Relaxed structures from a DFT study of WF6 adsorbed on bare Pt(111)

They can include metastable forms and reference structures, such as a clean host or a free molecule. Learned potentials proposed many of the starting structures, and made any amorphous part.

A slab (F6Pt64W), relaxed in r2SCAN+rVV10 with the first 32 atoms held:
71
Lattice="11.1024 0 0 -5.5512 9.615 0 0 0 28" pbc="T T F"
Pt 0 1.603 5
Pt 2.776 1.603 5
Pt 5.551 1.603 5
Pt 8.327 1.603 5
Pt -1.388 4.006 5
Pt 1.388 4.006 5
Pt 4.163 4.006 5
Pt 6.939 4.006 5
Pt -2.776 6.41 5
Pt 0 6.41 5
Pt 2.776 6.41 5
Pt 5.551 6.41 5
Pt -4.163 8.814 5
Pt -1.388 8.814 5
Pt 1.388 8.814 5
Pt 4.163 8.814 5
Pt 1.388 0.801 7.266
Pt 4.163 0.801 7.266
Pt 6.939 0.801 7.266
Pt 9.715 0.801 7.266
Pt 0 3.205 7.266
Pt 2.776 3.205 7.266
Pt 5.551 3.205 7.266
Pt 8.327 3.205 7.266
Pt -1.388 5.609 7.266
Pt 1.388 5.609 7.266
Pt 4.163 5.609 7.266
Pt 6.939 5.609 7.266
Pt -2.776 8.012 7.266
Pt 0 8.012 7.266
Pt 2.776 8.012 7.266
Pt 5.551 8.012 7.266
Pt 0 0.001 9.509
Pt 2.775 0 9.509
Pt 5.551 0 9.508
Pt 8.328 0 9.509
Pt -1.387 2.404 9.509
Pt 1.387 2.404 9.509
Pt 4.163 2.404 9.509
Pt 6.94 2.404 9.509
Pt -2.775 4.807 9.508
Pt 0 4.806 9.509
Pt 2.775 4.807 9.509
Pt 5.551 4.807 9.51
Pt -4.163 7.211 9.51
Pt -1.388 7.21 9.509
Pt 1.388 7.21 9.509
Pt 4.164 7.211 9.51
Pt 0 1.602 11.791
Pt 2.773 1.604 11.79
Pt 5.551 1.608 11.783
Pt 8.33 1.604 11.789
Pt -1.387 4.006 11.791
Pt 1.388 4.006 11.791
Pt 4.163 4.008 11.79
Pt 6.94 4.008 11.79
Pt -2.777 6.407 11.791
Pt 0 6.406 11.79
Pt 2.778 6.408 11.79
Pt 5.552 6.41 11.792
Pt -4.166 8.813 11.791
Pt -1.393 8.81 11.784
Pt 1.393 8.81 11.783
Pt 4.166 8.813 11.79
F 5.594 1.525 14.699
F -1.259 8.886 14.715
F 1.344 8.884 14.698
W 5.601 0.025 15.778
F 4.305 0.782 16.84
F 6.911 0.781 16.822
F 0.056 8.14 16.839

A slab (F6Pt64W), relaxed in r2SCAN+rVV10 with the first 32 atoms held:
71
Lattice="11.1024 0 0 -5.5512 9.615 0 0 0 28" pbc="T T F"
Pt 0 1.603 5
Pt 2.776 1.603 5
Pt 5.551 1.603 5
Pt 8.327 1.603 5
Pt -1.388 4.006 5
Pt 1.388 4.006 5
Pt 4.163 4.006 5
Pt 6.939 4.006 5
Pt -2.776 6.41 5
Pt 0 6.41 5
Pt 2.776 6.41 5
Pt 5.551 6.41 5
Pt -4.163 8.814 5
Pt -1.388 8.814 5
Pt 1.388 8.814 5
Pt 4.163 8.814 5
Pt 1.388 0.801 7.266
Pt 4.163 0.801 7.266
Pt 6.939 0.801 7.266
Pt 9.715 0.801 7.266
Pt 0 3.205 7.266
Pt 2.776 3.205 7.266
Pt 5.551 3.205 7.266
Pt 8.327 3.205 7.266
Pt -1.388 5.609 7.266
Pt 1.388 5.609 7.266
Pt 4.163 5.609 7.266
Pt 6.939 5.609 7.266
Pt -2.776 8.012 7.266
Pt 0 8.012 7.266
Pt 2.776 8.012 7.266
Pt 5.551 8.012 7.266
Pt 0.001 0 9.509
Pt 2.775 0 9.509
Pt 5.55 0 9.509
Pt 8.328 0 9.509
Pt -1.387 2.403 9.508
Pt 1.388 2.402 9.509
Pt 4.162 2.403 9.509
Pt 6.939 2.404 9.51
Pt -2.776 4.807 9.51
Pt 0 4.806 9.509
Pt 2.775 4.806 9.509
Pt 5.551 4.807 9.51
Pt -4.164 7.212 9.509
Pt -1.389 7.212 9.509
Pt 1.388 7.211 9.508
Pt 4.164 7.211 9.509
Pt 0 1.602 11.791
Pt 2.775 1.602 11.791
Pt 5.55 1.605 11.79
Pt 8.327 1.605 11.79
Pt -1.39 4.004 11.79
Pt 1.388 4.002 11.789
Pt 4.165 4.004 11.79
Pt 6.939 4.006 11.791
Pt -2.779 6.409 11.79
Pt -0.005 6.407 11.783
Pt 2.78 6.407 11.783
Pt 5.554 6.409 11.791
Pt -4.164 8.814 11.791
Pt -1.391 8.815 11.79
Pt 1.387 8.819 11.784
Pt 4.166 8.815 11.79
F 2.656 6.381 14.7
F 0.056 6.501 14.701
F 1.459 8.693 14.707
W 1.391 7.189 15.777
F 1.322 5.682 16.828
F 2.727 7.877 16.834
F 0.124 7.997 16.835

A slab (F6Pt64W), relaxed in r2SCAN+rVV10 with the first 32 atoms held:
71
Lattice="11.1024 0 0 -5.5512 9.615 0 0 0 28" pbc="T T F"
Pt 0 1.603 5
Pt 2.776 1.603 5
Pt 5.551 1.603 5
Pt 8.327 1.603 5
Pt -1.388 4.006 5
Pt 1.388 4.006 5
Pt 4.163 4.006 5
Pt 6.939 4.006 5
Pt -2.776 6.41 5
Pt 0 6.41 5
Pt 2.776 6.41 5
Pt 5.551 6.41 5
Pt -4.163 8.814 5
Pt -1.388 8.814 5
Pt 1.388 8.814 5
Pt 4.163 8.814 5
Pt 1.388 0.801 7.266
Pt 4.163 0.801 7.266
Pt 6.939 0.801 7.266
Pt 9.715 0.801 7.266
Pt 0 3.205 7.266
Pt 2.776 3.205 7.266
Pt 5.551 3.205 7.266
Pt 8.327 3.205 7.266
Pt -1.388 5.609 7.266
Pt 1.388 5.609 7.266
Pt 4.163 5.609 7.266
Pt 6.939 5.609 7.266
Pt -2.776 8.012 7.266
Pt 0 8.012 7.266
Pt 2.776 8.012 7.266
Pt 5.551 8.012 7.266
Pt 0 0.001 9.509
Pt 2.774 0.001 9.509
Pt 5.55 0.001 9.508
Pt 8.327 0.001 9.509
Pt -1.387 2.404 9.508
Pt 1.387 2.403 9.509
Pt 4.162 2.404 9.508
Pt 6.939 2.404 9.51
Pt -2.776 4.808 9.51
Pt 0 4.807 9.509
Pt 2.775 4.807 9.509
Pt 5.551 4.808 9.51
Pt -4.164 7.212 9.509
Pt -1.389 7.212 9.509
Pt 1.387 7.211 9.508
Pt 4.164 7.212 9.51
Pt -0.001 1.603 11.791
Pt 2.774 1.603 11.791
Pt 5.549 1.606 11.79
Pt 8.327 1.606 11.79
Pt -1.391 4.005 11.79
Pt 1.387 4.003 11.79
Pt 4.164 4.005 11.791
Pt 6.938 4.007 11.791
Pt -2.779 6.41 11.79
Pt -0.006 6.407 11.783
Pt 2.779 6.408 11.785
Pt 5.553 6.41 11.791
Pt -4.165 8.814 11.791
Pt -1.392 8.816 11.789
Pt 1.387 8.82 11.782
Pt 4.165 8.816 11.79
F 0.046 6.507 14.699
F 2.647 6.551 14.725
F 1.311 8.784 14.686
W 1.323 7.293 15.778
F -0.005 8.038 16.807
F 2.601 8.08 16.839
F 1.336 5.804 16.854

A slab (F6Pt64W), relaxed in rev-vdW-DF2 with the first 32 atoms held:
71
Lattice="11.1835 0 0 -5.5917 9.6852 0 0 0 28.2044" pbc="T T F"
Pt 0 1.615 5.037
Pt 2.796 1.615 5.037
Pt 5.591 1.615 5.037
Pt 8.388 1.615 5.037
Pt -1.398 4.035 5.037
Pt 1.398 4.035 5.037
Pt 4.193 4.035 5.037
Pt 6.99 4.035 5.037
Pt -2.796 6.457 5.037
Pt 0 6.457 5.037
Pt 2.796 6.457 5.037
Pt 5.592 6.457 5.037
Pt -4.193 8.878 5.037
Pt -1.398 8.878 5.037
Pt 1.398 8.878 5.037
Pt 4.193 8.878 5.037
Pt 1.398 0.807 7.319
Pt 4.193 0.807 7.319
Pt 6.99 0.807 7.319
Pt 9.786 0.807 7.319
Pt 0 3.228 7.319
Pt 2.796 3.228 7.319
Pt 5.592 3.228 7.319
Pt 8.388 3.228 7.319
Pt -1.398 5.65 7.319
Pt 1.398 5.65 7.319
Pt 4.193 5.65 7.319
Pt 6.99 5.65 7.319
Pt -2.796 8.07 7.319
Pt 0 8.07 7.319
Pt 2.796 8.07 7.319
Pt 5.592 8.07 7.319
Pt 0 0 9.578
Pt 2.795 0 9.578
Pt 5.592 0 9.577
Pt 8.388 0 9.578
Pt -1.397 2.421 9.578
Pt 1.397 2.421 9.578
Pt 4.193 2.421 9.578
Pt 6.99 2.421 9.578
Pt -2.795 4.842 9.578
Pt 0 4.842 9.578
Pt 2.795 4.842 9.578
Pt 5.592 4.843 9.579
Pt -4.194 7.264 9.579
Pt -1.398 7.263 9.578
Pt 1.398 7.263 9.578
Pt 4.194 7.264 9.579
Pt 0 1.614 11.874
Pt 2.794 1.615 11.872
Pt 5.592 1.617 11.867
Pt 8.389 1.615 11.872
Pt -1.398 4.035 11.874
Pt 1.398 4.035 11.874
Pt 4.193 4.037 11.873
Pt 6.99 4.037 11.873
Pt -2.797 6.455 11.873
Pt 0 6.455 11.872
Pt 2.797 6.455 11.873
Pt 5.592 6.456 11.874
Pt -4.195 8.877 11.873
Pt -1.401 8.876 11.868
Pt 1.401 8.876 11.867
Pt 4.195 8.877 11.873
F 5.613 1.524 14.97
F -1.288 8.94 14.979
F 1.332 8.94 14.97
W 5.617 0.013 16.054
F 4.309 0.773 17.122
F 6.934 0.773 17.112
F 0.03 8.185 17.122

A slab (F6Pt64W), relaxed in vdW-DF2 with the first 32 atoms held:
71
Lattice="11.6431 0 0 -5.8215 10.0832 0 0 0 29.3636" pbc="T T F"
Pt 0 1.681 5.243
Pt 2.911 1.681 5.243
Pt 5.821 1.681 5.243
Pt 8.732 1.681 5.243
Pt -1.456 4.201 5.243
Pt 1.456 4.201 5.243
Pt 4.366 4.201 5.243
Pt 7.277 4.201 5.243
Pt -2.911 6.722 5.243
Pt 0 6.722 5.243
Pt 2.911 6.722 5.243
Pt 5.821 6.722 5.243
Pt -4.366 9.243 5.243
Pt -1.456 9.243 5.243
Pt 1.456 9.243 5.243
Pt 4.366 9.243 5.243
Pt 1.456 0.84 7.62
Pt 4.366 0.84 7.62
Pt 7.277 0.84 7.62
Pt 10.188 0.84 7.62
Pt 0 3.361 7.62
Pt 2.911 3.361 7.62
Pt 5.821 3.361 7.62
Pt 8.732 3.361 7.62
Pt -1.456 5.882 7.62
Pt 1.456 5.882 7.62
Pt 4.366 5.882 7.62
Pt 7.277 5.882 7.62
Pt -2.911 8.402 7.62
Pt 0 8.402 7.62
Pt 2.911 8.402 7.62
Pt 5.821 8.402 7.62
Pt -0.001 0.001 9.971
Pt 2.908 0 9.97
Pt 5.821 0 9.97
Pt 8.733 0 9.97
Pt -1.455 2.521 9.971
Pt 1.453 2.521 9.971
Pt 4.364 2.521 9.97
Pt 7.277 2.521 9.97
Pt -2.911 5.041 9.97
Pt -0.001 5.04 9.971
Pt 2.909 5.041 9.971
Pt 5.821 5.042 9.972
Pt -1.457 7.561 9.97
Pt 1.455 7.561 9.97
Pt 4.365 7.562 9.972
Pt 7.276 7.562 9.972
Pt -0.002 1.68 12.372
Pt 2.905 1.682 12.369
Pt 5.819 1.688 12.358
Pt 8.734 1.682 12.369
Pt -1.457 4.2 12.372
Pt 1.453 4.2 12.372
Pt 4.363 4.204 12.371
Pt 7.276 4.204 12.371
Pt -2.915 6.718 12.371
Pt -0.002 6.717 12.369
Pt 2.911 6.719 12.371
Pt 5.819 6.721 12.373
Pt -4.372 9.242 12.371
Pt -1.465 9.238 12.358
Pt 1.46 9.239 12.358
Pt 4.368 9.242 12.371
F 5.819 1.543 15.47
F -1.333 9.322 15.475
F 1.328 9.321 15.469
W 5.822 0.007 16.578
F 4.488 0.78 17.658
F 7.161 0.78 17.651
F 0.002 8.549 17.657
